Relaxed structures from a DFT study of interstitial H in amorphous In-Ga-Zn oxide (In:Ga:Zn = 2:3:1)

They can include metastable forms and reference structures, such as a clean host or a free molecule. Learned potentials proposed many of the starting structures, and made any amorphous part.

A periodic cell (Ga36In24O102Zn12), relaxed in r2SCAN:
174
Lattice="13.0351 0 0 0 13.0351 0 0 0 13.0351" pbc="T T T"
O 2.512 10.058 0.042
Ga 1.781 1.128 0.086
O 11.35 6.896 0.194
O 0.732 7.87 0.151
Ga 5.559 3.375 0.274
O 3.595 1.006 0.411
O 6.865 4.66 0.36
Ga 3.511 5.629 0.517
Ga 0.049 6.118 0.608
O 5.177 10.116 0.574
O 8.361 0.113 0.931
O 8.486 10.272 0.894
O 12.496 4.273 1.01
In 6.781 11.564 1
In 0.677 10.877 1.073
O 8.093 7.541 1.245
O 11.934 9.662 1.223
Zn 9.828 6.642 1.319
O 1.915 5.55 1.445
Ga 12.066 1.181 1.458
O 0.791 1.713 1.536
O 9.56 4.744 1.474
Ga 4.412 8.736 1.532
O 11.947 12.399 1.521
In 10.074 11.561 1.614
In 6.603 6.17 1.934
O 5.5 2.662 1.989
O 4.622 5.488 1.966
Ga 4.349 1.177 2.096
Zn 7.261 1.34 2.112
O 5.804 13.021 2.091
In 1.181 3.652 2.195
O 5.812 8.1 2.537
O 2.866 8.633 2.505
O 10.992 2.14 2.582
O 12.849 6.757 2.574
In 11.102 4.244 2.775
In 8.266 9.07 2.827
In 11.663 8.456 2.881
O 2.924 2.803 2.981
O 1.289 11.338 3.035
In 1.792 7.01 3.134
O 7.191 10.896 3.106
Zn 4.453 4.033 3.192
O 9.852 7.405 3.219
O 10.146 10.111 3.235
O 8.153 2.372 3.408
O 9.485 12.819 3.387
O 3.748 0.316 3.609
O 7.272 5.464 3.716
Ga 9.739 1.539 3.807
O 12.954 4.074 3.786
Zn 5.28 12.042 3.864
In 2.538 10.045 4.133
O 4.55 10.321 4.273
Ga 8.127 11.998 4.272
Ga 2.646 1.529 4.362
Zn 5.631 8.731 4.433
O 12.598 9.506 4.367
O 0.9 0.982 4.547
Zn 7.151 3.634 4.473
Ga 0.538 12.206 4.534
O 2.224 5.617 4.63
O 10.178 4.771 4.652
In 8.783 6.379 4.718
O 7.643 8.59 4.839
O 5.232 3.712 4.87
Ga 10.948 10.542 4.93
O 6.706 12.94 4.954
O 11.838 12.159 5.126
Ga 0.51 5.089 5.174
O 1.959 8.26 5.158
O 10.332 1.918 5.518
O 9.095 11.058 5.543
O 1.793 11.332 5.714
O 5.186 7.353 5.755
O 2.78 2.284 6.032
O 12.666 6.5 6.04
Zn 0.571 2.063 6.14
Ga 9.863 3.615 6.101
O 8.024 3.765 6.243
In 3.204 6.885 6.171
In 0.025 8.63 6.216
Ga 7.961 9.789 6.239
Ga 4.158 3.507 6.283
Zn 11.09 0.359 6.522
O 11.172 9.577 6.529
O 0.41 3.935 6.59
O 8.213 6.749 6.712
O 6.429 10.75 6.67
Ga 6.221 12.66 6.715
O 4.392 12.842 6.853
O 3.353 4.962 7.148
Ga 6.355 7.009 7.133
Ga 2.989 11.621 7.072
O 12.644 1.042 7.414
O 10.766 4.392 7.542
Ga 11.997 5.794 7.631
O 4.98 2.759 7.743
O 7.048 0.863 7.775
O 3.61 10.01 7.786
Zn 10.303 10.714 7.837
O 9.879 12.605 7.827
In 7.014 3.204 7.947
Ga 9.349 7.553 7.925
O 8.762 9.336 7.858
O 0.829 8.708 8.114
Ga 5.417 10.117 8.14
In 1.677 4.161 8.224
O 5.962 5.557 8.171
O 3.403 7.287 8.253
In 3.709 1.256 8.399
O 11.009 7.118 8.419
O 6.175 8.452 8.357
O 2.427 12.619 8.514
Ga 8.654 0.598 8.619
O 9.036 2.39 8.635
O 1.839 2.219 8.85
O 0.31 5.571 8.908
Ga 4.224 5.721 8.952
Ga 2.556 8.802 8.973
Ga 0.262 1.262 9.085
O 5.886 11.537 9.185
In 10.561 3.437 9.413
O 11.16 10.665 9.523
O 8.593 7.149 9.58
Zn 7.556 8.887 9.643
O 2.973 4.587 9.837
In 12.807 9.536 9.769
O 7.031 3.826 9.933
O 1.771 10.178 10.046
O 12.21 2.397 10.059
Ga 2.045 11.96 10.189
O 0.403 12.837 10.203
In 7.107 5.839 10.43
O 8.092 0.359 10.471
O 4.067 1.761 10.499
Ga 0.657 6.435 10.51
O 5.008 6.158 10.614
O 2.107 7.619 10.597
Ga 6.955 11.851 10.59
O 12.331 7.702 10.777
O 11.086 4.726 10.89
In 10.408 6.719 10.875
O 4.216 9.361 10.874
O 8.01 10.343 10.861
Zn 7.298 2.284 10.956
Zn 9.979 10.533 10.977
Ga 3.074 3.245 11.087
O 3.461 12.238 11.332
Ga 4.907 7.788 11.388
O 6.732 7.901 11.434
O 10.124 8.72 11.801
Ga 4.668 0.633 11.886
O 1.559 2.538 11.936
In 12.568 3.464 11.925
O 0.669 5.315 11.945
O 8.71 5.858 11.861
O 12.691 10.268 11.87
In 12.277 12.409 11.851
O 8.907 2.8 12.023
O 5.888 12.15 12.091
Ga 2.141 8.491 12.226
Ga 4.09 10.706 12.164
O 10.286 12.01 12.224
In 9.451 0.87 12.378
O 6.045 1.879 12.362
O 3.954 4.087 12.604
Ga 11.994 8.649 12.635
In 8.194 8.736 12.559
O 11.581 1.495 12.681
O 1.071 12.528 12.849
Ga 8.693 4.374 12.942
O 3.861 7.453 13.026

A periodic cell (Ga36HIn24O102Zn12, charge +1), relaxed in r2SCAN:
175
Lattice="13.0351 0 0 0 13.0351 0 0 0 13.0351" pbc="T T T"
Ga 1.699 1.075 0.027
O 0.706 7.902 0.031
Ga 8.645 4.276 0.127
Ga 5.508 3.352 0.282
O 6.789 4.681 0.323
O 11.343 6.873 0.25
O 5.556 9.962 0.316
O 3.526 0.903 0.373
Ga 3.571 5.624 0.443
Ga 0.134 6.158 0.597
O 8.429 0.087 0.977
O 8.576 10.322 0.953
In 6.821 11.545 1.024
O 12.55 4.332 1.055
Ga 4.296 8.801 1.195
In 0.306 11.115 1.244
Zn 9.727 6.613 1.32
O 8.019 7.601 1.333
O 11.741 9.694 1.299
O 1.96 5.584 1.372
Ga 12.06 1.27 1.492
O 0.816 1.71 1.536
O 9.553 4.719 1.629
In 10.002 11.624 1.841
O 11.826 12.519 1.775
O 5.465 2.578 1.969
O 4.579 5.372 1.967
In 6.431 6.303 1.954
Ga 4.305 1.094 2.053
Zn 7.242 1.315 2.125
O 5.804 12.965 2.107
In 1.254 3.659 2.162
O 2.808 8.772 2.338
O 5.563 8.166 2.494
O 12.955 6.825 2.582
O 11.021 2.18 2.699
In 11.188 4.279 2.807
In 11.665 8.427 2.933
In 8.343 9.075 2.896
In 1.942 7.06 3.036
O 2.912 2.782 3.076
O 1.226 11.397 3.078
Zn 4.453 3.97 3.22
O 9.874 7.405 3.209
O 7.261 10.869 3.177
O 8.133 2.358 3.413
O 10.144 10.146 3.429
O 3.742 0.293 3.619
O 9.447 12.835 3.583
O 7.27 5.517 3.654
O 0.01 4.037 3.796
Ga 9.726 1.576 3.859
In 2.62 10.105 3.99
Zn 5.316 12.106 3.957
Zn 7.196 3.695 4.415
Zn 5.619 8.782 4.364
O 12.519 9.532 4.424
O 4.57 10.404 4.406
Ga 8.167 11.888 4.448
Ga 2.723 1.525 4.477
O 2.351 5.635 4.542
Ga 0.553 12.215 4.642
O 0.975 0.98 4.688
O 10.261 4.861 4.667
In 8.771 6.386 4.704
O 5.317 3.719 4.86
O 7.701 8.505 4.871
O 2.12 8.274 5.034
Ga 0.639 5.143 5.082
Ga 11.003 10.55 5.12
O 11.843 12.204 5.206
O 6.736 12.741 5.164
O 10.362 1.986 5.557
O 5.247 7.381 5.711
O 1.778 11.189 5.71
O 9.142 10.947 5.769
O 12.834 6.558 5.949
Zn 0.336 2.173 6.035
Ga 9.918 3.701 6.083
In 3.301 6.832 6.11
In 0.287 8.681 6.081
O 3.019 2.194 6.172
O 8.086 3.88 6.195
Ga 4.382 3.453 6.345
Ga 7.987 9.61 6.361
O 0.446 4.018 6.541
Zn 11.065 0.395 6.553
O 8.249 6.704 6.761
O 6.381 10.389 6.786
O 4.43 12.723 6.806
O 11.539 9.833 6.867
Ga 6.194 12.237 6.884
Ga 3.056 11.485 7.005
O 3.435 4.868 7.118
Ga 6.383 7.007 7.089
O 12.533 1.231 7.444
O 10.794 4.518 7.533
Ga 12.147 5.809 7.51
H 6.418 1.401 7.64
O 7.076 0.645 7.717
O 5.34 2.568 7.697
O 3.608 9.93 7.872
O 9.9 12.709 7.947
In 7.142 3.744 8.01
O 5.902 5.465 7.95
Ga 9.384 7.393 8.021
O 0.923 8.581 8.018
O 8.907 9.234 7.971
Zn 10.242 10.842 7.972
O 11.175 7.288 8.103
In 3.666 1.238 8.236
In 1.729 4.172 8.181
O 3.428 7.224 8.201
O 2.435 12.551 8.375
O 6.29 8.276 8.456
Ga 5.363 9.883 8.475
O 8.992 2.536 8.581
Ga 8.672 0.748 8.669
O 1.857 2.237 8.821
O 0.345 5.575 8.892
Ga 4.262 5.694 8.923
Ga 2.529 8.716 8.992
In 12.218 8.983 9.012
O 6.006 11.55 9.035
Ga 0.281 1.316 9.072
In 10.652 3.457 9.339
O 8.795 6.952 9.712
Zn 7.681 8.736 9.721
O 11.279 10.665 9.722
O 3.01 4.572 9.811
Ga 2.142 11.872 10.037
O 12.183 2.345 10.098
O 7.115 3.933 10.056
O 1.768 10.091 10.146
O 0.565 12.864 10.103
O 4.035 1.72 10.393
O 8.093 0.423 10.453
O 5.107 6.157 10.51
Ga 0.712 6.456 10.517
O 4.646 9.411 10.468
Ga 6.999 11.896 10.517
O 2.147 7.649 10.605
O 12.28 7.668 10.676
O 7.987 10.344 10.847
O 11.028 4.649 10.93
In 7.186 5.82 10.851
Zn 7.274 2.305 11.015
Ga 3.059 3.195 11.036
Zn 9.902 10.512 11.072
In 10.459 6.625 11.192
O 3.509 12.162 11.224
Ga 4.911 7.783 11.293
O 6.808 7.861 11.432
In 12.365 11.98 11.4
Ga 4.607 0.615 11.813
O 1.539 2.512 11.9
O 0.625 5.309 11.916
O 10.112 8.742 11.915
Ga 1.647 9.061 11.867
Ga 4.417 10.658 11.91
In 12.543 3.459 11.967
O 5.903 12.157 12.001
O 10.451 12.061 12.12
O 8.776 2.736 12.211
O 8.789 5.867 12.208
O 13.031 10.138 12.157
O 5.95 1.865 12.327
In 9.595 0.884 12.453
O 3.927 4.042 12.56
Ga 11.959 8.649 12.746
In 8.093 8.823 12.668
O 11.513 1.728 12.82
O 0.865 12.522 12.833
O 3.051 9.769 12.852
O 4.276 7.282 12.994

A periodic cell (Ga36HIn24O102Zn12, charge +1), relaxed in HSE06:
175
Lattice="13.0351 0 0 0 13.0351 0 0 0 13.0351" pbc="T T T"
Ga 1.683 1.08 0.026
Ga 8.641 4.279 0.133
O 11.331 6.88 0.243
Ga 5.513 3.362 0.285
O 5.522 9.99 0.344
O 3.514 0.894 0.355
O 6.801 4.672 0.373
Ga 3.58 5.631 0.459
Ga 0.126 6.163 0.596
O 8.585 10.337 0.932
O 8.453 0.088 0.979
In 6.829 11.534 1.005
O 12.546 4.344 1.056
Ga 4.287 8.795 1.202
Zn 9.735 6.613 1.343
O 8.033 7.614 1.348
O 11.775 9.681 1.296
In 0.267 11.143 1.257
O 1.965 5.587 1.371
Ga 12.05 1.288 1.502
O 0.803 1.724 1.532
O 9.574 4.721 1.619
O 11.77 12.534 1.731
In 9.949 11.664 1.895
Ga 4.335 1.057 2.005
O 5.45 2.558 1.953
O 4.6 5.359 1.963
In 6.441 6.3 1.968
Zn 7.254 1.31 2.135
O 5.83 12.95 2.09
In 1.234 3.675 2.155
O 2.81 8.745 2.355
O 12.966 6.861 2.546
O 5.56 8.144 2.481
O 11.018 2.181 2.728
In 11.18 4.27 2.818
In 11.674 8.437 2.924
In 8.368 9.083 2.899
In 1.929 7.048 3.043
O 2.877 2.818 3.079
O 1.195 11.364 3.088
Zn 4.45 3.948 3.208
O 9.89 7.42 3.224
O 7.302 10.873 3.156
O 8.121 2.369 3.422
O 10.156 10.161 3.418
O 3.749 0.299 3.568
O 9.421 12.856 3.615
O 7.282 5.528 3.663
O 0.003 4.103 3.769
Ga 9.709 1.593 3.883
Zn 5.303 12.096 3.943
In 2.605 10.086 3.991
Zn 5.615 8.767 4.347
O 4.559 10.388 4.349
Ga 2.724 1.521 4.418
Zn 7.19 3.708 4.443
O 12.496 9.494 4.445
Ga 8.155 11.882 4.464
O 2.348 5.654 4.554
O 1.001 0.956 4.694
O 10.234 4.855 4.67
In 8.776 6.399 4.699
Ga 0.563 12.206 4.655
O 5.301 3.711 4.861
O 7.702 8.514 4.857
O 2.108 8.272 5.049
Ga 0.66 5.107 5.11
Ga 11.007 10.542 5.127
O 11.853 12.187 5.208
O 6.711 12.711 5.163
O 10.304 1.985 5.585
O 5.239 7.384 5.721
O 1.804 11.193 5.703
O 9.137 10.929 5.758
O 12.848 6.523 5.97
O 3 2.175 6.131
Ga 9.905 3.705 6.095
In 3.303 6.83 6.109
In 0.269 8.637 6.082
Zn 0.582 2.1 6.185
O 8.076 3.886 6.229
Ga 4.354 3.443 6.334
Ga 7.979 9.605 6.359
Zn 11.094 0.423 6.544
O 0.503 3.988 6.557
O 8.243 6.727 6.746
O 6.376 10.381 6.785
O 4.425 12.718 6.827
O 11.528 9.819 6.865
Ga 6.182 12.226 6.89
Ga 3.05 11.484 7.019
O 3.433 4.866 7.115
Ga 6.378 7.009 7.092
O 12.59 1.163 7.462
O 10.815 4.488 7.537
Ga 12.141 5.797 7.523
H 6.423 1.386 7.618
O 7.08 0.642 7.69
O 5.319 2.561 7.684
O 3.603 9.931 7.888
O 9.899 12.723 7.926
In 7.113 3.735 8.02
O 5.901 5.472 7.956
Ga 9.37 7.402 8.016
O 0.899 8.604 8.014
O 8.9 9.235 7.965
Zn 10.25 10.858 7.963
O 11.158 7.279 8.068
In 3.666 1.238 8.243
In 1.742 4.211 8.214
O 3.408 7.217 8.194
O 2.443 12.556 8.385
O 6.291 8.28 8.456
Ga 5.357 9.88 8.481
O 8.982 2.537 8.614
Ga 8.67 0.748 8.656
O 1.851 2.245 8.752
O 0.339 5.581 8.902
Ga 4.27 5.711 8.931
Ga 2.504 8.711 8.982
In 12.183 8.96 8.988
O 6.016 11.54 9.027
Ga 0.294 1.317 9.1
In 10.65 3.447 9.342
O 8.801 6.958 9.709
Zn 7.682 8.748 9.725
O 11.284 10.643 9.705
O 3.041 4.564 9.818
Ga 2.162 11.871 10.041
O 12.195 2.363 10.095
O 7.109 3.943 10.054
O 1.793 10.097 10.148
O 0.601 12.88 10.139
O 8.067 0.425 10.422
O 4.006 1.712 10.39
O 5.133 6.188 10.502
Ga 0.682 6.471 10.53
O 4.677 9.415 10.492
Ga 6.997 11.896 10.513
O 2.114 7.654 10.584
O 12.24 7.655 10.646
In 7.203 5.835 10.814
O 7.991 10.352 10.844
O 11.011 4.64 10.924
Zn 7.284 2.303 11.012
Ga 3.075 3.203 11.06
Zn 9.903 10.53 11.064
In 10.453 6.612 11.208
O 3.521 12.154 11.232
Ga 4.948 7.795 11.316
In 12.385 11.953 11.375
O 6.839 7.866 11.454
Ga 4.606 0.613 11.803
O 1.542 2.519 11.9
O 0.6 5.309 11.912
O 10.121 8.753 11.91
Ga 1.645 9.064 11.855
Ga 4.408 10.652 11.926
In 12.536 3.473 11.969
O 10.466 12.129 12.009
O 5.911 12.163 11.999
O 13.028 10.135 12.145
O 8.757 2.723 12.242
O 8.774 5.853 12.192
O 5.924 1.887 12.303
In 9.62 0.9 12.47
O 3.937 4.057 12.564
Ga 11.96 8.65 12.74
In 8.137 8.812 12.676
O 11.498 1.783 12.848
O 3.044 9.751 12.849
O 0.837 12.529 12.853
O 4.277 7.284 12.993
O 0.69 7.885 13.013

A periodic cell (Ga36HIn24O102Zn12, charge +1), relaxed in r2SCAN:
175
Lattice="13.0351 0 0 0 13.0351 0 0 0 13.0351" pbc="T T T"
Ga 1.696 1.071 0.042
O 0.713 7.907 0.042
Ga 8.639 4.292 0.092
O 11.34 6.869 0.242
Ga 5.531 3.328 0.283
O 5.595 9.953 0.284
O 3.526 0.876 0.381
O 6.805 4.636 0.431
Ga 3.586 5.631 0.461
Ga 0.132 6.159 0.599
O 8.428 0.079 0.967
O 8.551 10.298 0.966
In 6.833 11.561 1.016
O 12.538 4.331 1.05
Ga 4.329 8.791 1.163
O 8.05 7.572 1.307
O 11.731 9.692 1.291
In 0.313 11.097 1.263
O 1.961 5.597 1.367
Zn 9.763 6.628 1.352
Ga 12.043 1.251 1.499
O 0.793 1.701 1.538
O 9.572 4.737 1.588
In 10.002 11.616 1.83
O 11.841 12.5 1.811
In 6.473 6.249 1.928
O 5.474 2.569 1.975
O 4.558 5.433 2.012
Ga 4.302 1.099 2.057
Zn 7.25 1.328 2.101
In 1.245 3.66 2.13
O 5.803 12.965 2.106
O 5.656 8.174 2.424
O 2.925 8.777 2.406
O 12.962 6.858 2.566
O 10.986 2.169 2.682
In 11.171 4.254 2.819
O 2.934 2.724 2.945
In 11.648 8.438 2.937
In 8.304 9.088 2.879
In 1.944 7.079 3.032
O 1.267 11.344 3.085
Zn 4.449 3.965 3.189
O 9.862 7.404 3.233
O 7.241 10.92 3.203
O 8.104 2.361 3.419
O 10.119 10.139 3.424
O 3.755 0.247 3.618
O 9.44 12.839 3.575
O 7.218 5.499 3.687
O 0.022 4.06 3.77
Ga 9.7 1.583 3.87
Zn 5.377 12.122 3.973
In 2.7 10.127 4.051
Zn 5.607 8.607 4.289
Ga 2.652 1.489 4.351
O 12.505 9.547 4.419
Zn 7.132 3.664 4.453
O 2.346 5.657 4.538
Ga 8.164 11.929 4.477
O 0.912 0.962 4.587
O 4.686 10.363 4.577
Ga 0.543 12.198 4.615
O 10.215 4.789 4.678
In 8.768 6.334 4.685
O 7.641 8.52 4.84
O 5.228 3.657 4.861
O 2.108 8.312 5.048
Ga 0.647 5.126 5.088
Ga 10.98 10.555 5.116
O 11.84 12.188 5.198
O 6.754 12.792 5.251
O 10.296 1.963 5.577
O 5.228 7.333 5.719
O 1.838 11.255 5.703
O 9.112 10.939 5.769
O 12.826 6.563 5.915
H 5.644 10.409 5.872
O 2.769 2.282 6.011
Zn 0.604 2.145 6.127
Ga 9.84 3.661 6.144
In 3.258 6.879 6.135
In 0.243 8.67 6.075
O 8.005 3.831 6.222
Ga 4.159 3.497 6.276
Ga 7.957 9.593 6.327
Zn 11.117 0.434 6.536
O 0.407 4.053 6.579
O 6.296 10.491 6.645
O 8.253 6.739 6.706
O 11.526 9.831 6.858
O 4.434 12.802 6.881
Ga 3.06 11.554 7.044
Ga 6.244 12.557 7.048
O 3.329 4.952 7.113
Ga 6.382 6.931 7.091
O 12.641 1.171 7.41
O 10.751 4.561 7.529
Ga 12.141 5.795 7.471
O 4.959 2.748 7.743
O 7.065 0.923 7.912
In 6.983 3.281 7.939
O 8.887 9.258 7.927
O 3.61 9.98 7.89
O 9.96 12.71 7.934
O 5.952 5.42 8.009
Ga 9.407 7.407 7.952
O 0.921 8.605 8.007
Zn 10.248 10.85 7.966
O 11.195 7.312 8.053
In 1.678 4.208 8.242
O 3.478 7.269 8.226
O 6.334 8.356 8.341
In 3.666 1.258 8.355
O 2.415 12.582 8.422
O 9.116 2.521 8.527
Ga 5.316 9.885 8.58
Ga 8.725 0.748 8.654
O 1.842 2.255 8.815
O 0.301 5.617 8.905
Ga 4.27 5.658 8.888
O 6.168 11.53 8.939
Ga 2.511 8.714 8.993
In 12.211 8.979 9.014
Ga 0.275 1.315 9.079
In 10.655 3.516 9.355
O 8.817 6.967 9.636
Zn 7.707 8.749 9.676
O 11.275 10.66 9.732
O 2.992 4.596 9.838
O 7.072 3.798 9.958
O 12.211 2.397 10.077
Ga 2.119 11.879 10.074
O 1.788 10.094 10.159
O 0.554 12.885 10.151
O 8.206 0.401 10.499
O 4.008 1.733 10.467
O 5.114 6.131 10.486
Ga 0.681 6.469 10.536
O 4.692 9.411 10.455
Ga 7.068 11.918 10.502
In 7.204 5.763 10.563
O 2.121 7.655 10.604
O 12.25 7.682 10.693
O 7.997 10.339 10.841
Zn 7.297 2.268 11.023
O 11.04 4.667 10.967
Ga 3.053 3.23 11.076
Zn 9.912 10.493 11.091
In 10.416 6.629 11.204
O 3.539 12.149 11.204
Ga 4.966 7.751 11.274
O 6.844 7.835 11.339
In 12.358 11.988 11.444
Ga 4.614 0.608 11.839
O 1.542 2.53 11.941
O 0.631 5.311 11.924
O 10.084 8.724 11.929
Ga 1.651 9.058 11.872
Ga 4.441 10.656 11.904
In 12.541 3.454 11.979
O 5.926 12.15 11.959
O 8.693 5.801 12.064
O 8.786 2.727 12.219
O 0.003 10.133 12.16
O 10.457 12.01 12.198
In 9.591 0.862 12.425
O 5.978 1.831 12.353
O 3.951 4.047 12.587
Ga 11.956 8.643 12.736
In 8.048 8.808 12.652
O 11.528 1.677 12.8
O 3.083 9.75 12.845
O 0.896 12.497 12.85
O 4.305 7.278 12.972

A periodic cell (Ga36HIn24O102Zn12, charge +1), relaxed in HSE06:
175
Lattice="13.0351 0 0 0 13.0351 0 0 0 13.0351" pbc="T T T"
Ga 1.683 1.071 0.042
Ga 8.634 4.287 0.107
O 11.33 6.873 0.238
Ga 5.528 3.34 0.285
O 5.547 9.992 0.326
O 3.513 0.864 0.374
O 6.81 4.636 0.456
Ga 3.589 5.634 0.466
Ga 0.127 6.159 0.593
O 8.443 0.073 0.971
O 8.556 10.312 0.955
In 6.83 11.551 1.016
O 12.537 4.341 1.053
Ga 4.307 8.788 1.169
O 8.052 7.591 1.329
O 11.778 9.677 1.288
In 0.277 11.129 1.281
O 1.965 5.599 1.365
Zn 9.762 6.628 1.366
Ga 12.026 1.271 1.495
O 0.775 1.716 1.527
O 9.587 4.739 1.586
O 11.786 12.517 1.77
In 6.471 6.255 1.942
In 9.948 11.664 1.881
Ga 4.318 1.071 2.029
O 5.458 2.552 1.959
O 4.578 5.408 1.994
Zn 7.253 1.326 2.115
In 1.228 3.672 2.126
O 5.819 12.953 2.109
O 5.622 8.147 2.418
O 2.908 8.768 2.418
O 12.973 6.88 2.542
O 10.986 2.173 2.706
In 11.166 4.249 2.823
O 2.902 2.754 2.946
In 11.666 8.444 2.925
In 8.341 9.101 2.883
In 1.934 7.076 3.029
O 1.244 11.33 3.097
Zn 4.442 3.946 3.181
O 9.883 7.424 3.239
O 7.278 10.918 3.192
O 8.098 2.368 3.43
O 10.141 10.158 3.408
O 3.752 0.268 3.593
O 9.419 12.858 3.611
O 7.243 5.513 3.683
O 0.014 4.102 3.754
Ga 9.691 1.6 3.889
Zn 5.354 12.134 3.986
In 2.687 10.114 4.057
Ga 2.65 1.506 4.328
Zn 5.613 8.616 4.275
O 12.495 9.515 4.43
Zn 7.136 3.684 4.474
O 2.338 5.683 4.54
Ga 8.154 11.921 4.496
O 0.928 0.959 4.604
O 4.673 10.365 4.551
Ga 0.56 12.201 4.634
O 10.197 4.799 4.673
In 8.777 6.357 4.676
O 7.653 8.525 4.823
O 5.228 3.683 4.857
Ga 0.659 5.115 5.098
O 2.103 8.314 5.066
Ga 10.994 10.547 5.115
O 11.856 12.175 5.206
O 6.742 12.774 5.259
O 10.292 1.973 5.588
O 5.227 7.349 5.722
O 1.867 11.268 5.699
O 9.117 10.919 5.755
O 12.83 6.543 5.927
H 5.661 10.407 5.873
O 2.799 2.277 5.992
Ga 9.841 3.673 6.138
In 3.269 6.879 6.127
In 0.231 8.637 6.075
Zn 0.66 2.121 6.178
Ga 4.171 3.502 6.275
O 8.009 3.815 6.251
Ga 7.961 9.582 6.322
Zn 11.125 0.439 6.539
O 0.439 4.042 6.579
O 6.308 10.485 6.635
O 8.244 6.751 6.691
O 11.516 9.808 6.845
O 4.44 12.798 6.902
O 3.33 4.953 7.1
Ga 6.374 6.937 7.093
Ga 3.068 11.554 7.054
Ga 6.245 12.553 7.061
O 12.65 1.153 7.427
O 10.775 4.527 7.527
Ga 12.141 5.78 7.476
O 4.974 2.737 7.731
O 7.078 0.915 7.908
O 8.881 9.244 7.918
O 3.611 9.984 7.907
O 9.946 12.706 7.919
In 6.987 3.272 7.955
O 5.936 5.426 7.995
O 11.174 7.29 8.03
Ga 9.388 7.4 7.953
O 0.896 8.625 8.003
Zn 10.255 10.847 7.953
In 1.697 4.224 8.242
O 3.458 7.266 8.215
In 3.669 1.27 8.349
O 6.33 8.362 8.347
O 2.433 12.59 8.425
O 9.106 2.513 8.598
Ga 5.308 9.881 8.607
Ga 8.727 0.74 8.666
O 1.841 2.261 8.763
O 0.304 5.606 8.902
Ga 4.277 5.675 8.891
O 6.178 11.517 8.939
Ga 2.486 8.707 8.979
In 12.177 8.942 8.995
Ga 0.291 1.313 9.089
In 10.68 3.495 9.346
O 8.812 6.959 9.64
Zn 7.704 8.745 9.686
O 11.277 10.625 9.707
O 3.019 4.583 9.827
O 7.06 3.811 9.96
O 12.232 2.4 10.08
Ga 2.14 11.876 10.067
O 1.821 10.096 10.158
O 0.578 12.883 10.158
O 8.192 0.393 10.497
O 3.985 1.723 10.459
O 5.14 6.163 10.471
Ga 0.658 6.466 10.537
O 4.725 9.418 10.484
Ga 7.064 11.909 10.51
In 7.213 5.764 10.569
O 2.085 7.655 10.579
O 12.217 7.654 10.665
O 8.003 10.336 10.841
Zn 7.301 2.274 11.024
O 11.03 4.651 10.954
Ga 3.062 3.232 11.082
Zn 9.917 10.501 11.079
In 10.416 6.607 11.217
O 3.539 12.145 11.219
Ga 4.999 7.762 11.299
O 6.87 7.838 11.377
In 12.379 11.953 11.411
Ga 4.609 0.608 11.832
O 1.546 2.53 11.939
O 0.611 5.303 11.918
O 10.098 8.727 11.924
Ga 1.646 9.054 11.855
Ga 4.426 10.655 11.925
In 12.536 3.459 11.977
O 5.927 12.154 11.961
O 8.694 5.785 12.063
O 0 10.12 12.134
O 10.476 12.061 12.098
O 5.948 1.853 12.331
O 8.754 2.707 12.264
In 9.598 0.865 12.426
O 3.957 4.061 12.578
Ga 11.962 8.64 12.731
In 8.098 8.8 12.662
O 11.496 1.731 12.819
O 3.068 9.729 12.839
O 0.86 12.503 12.866
O 4.296 7.28 12.97
O 0.7 7.885 13.029
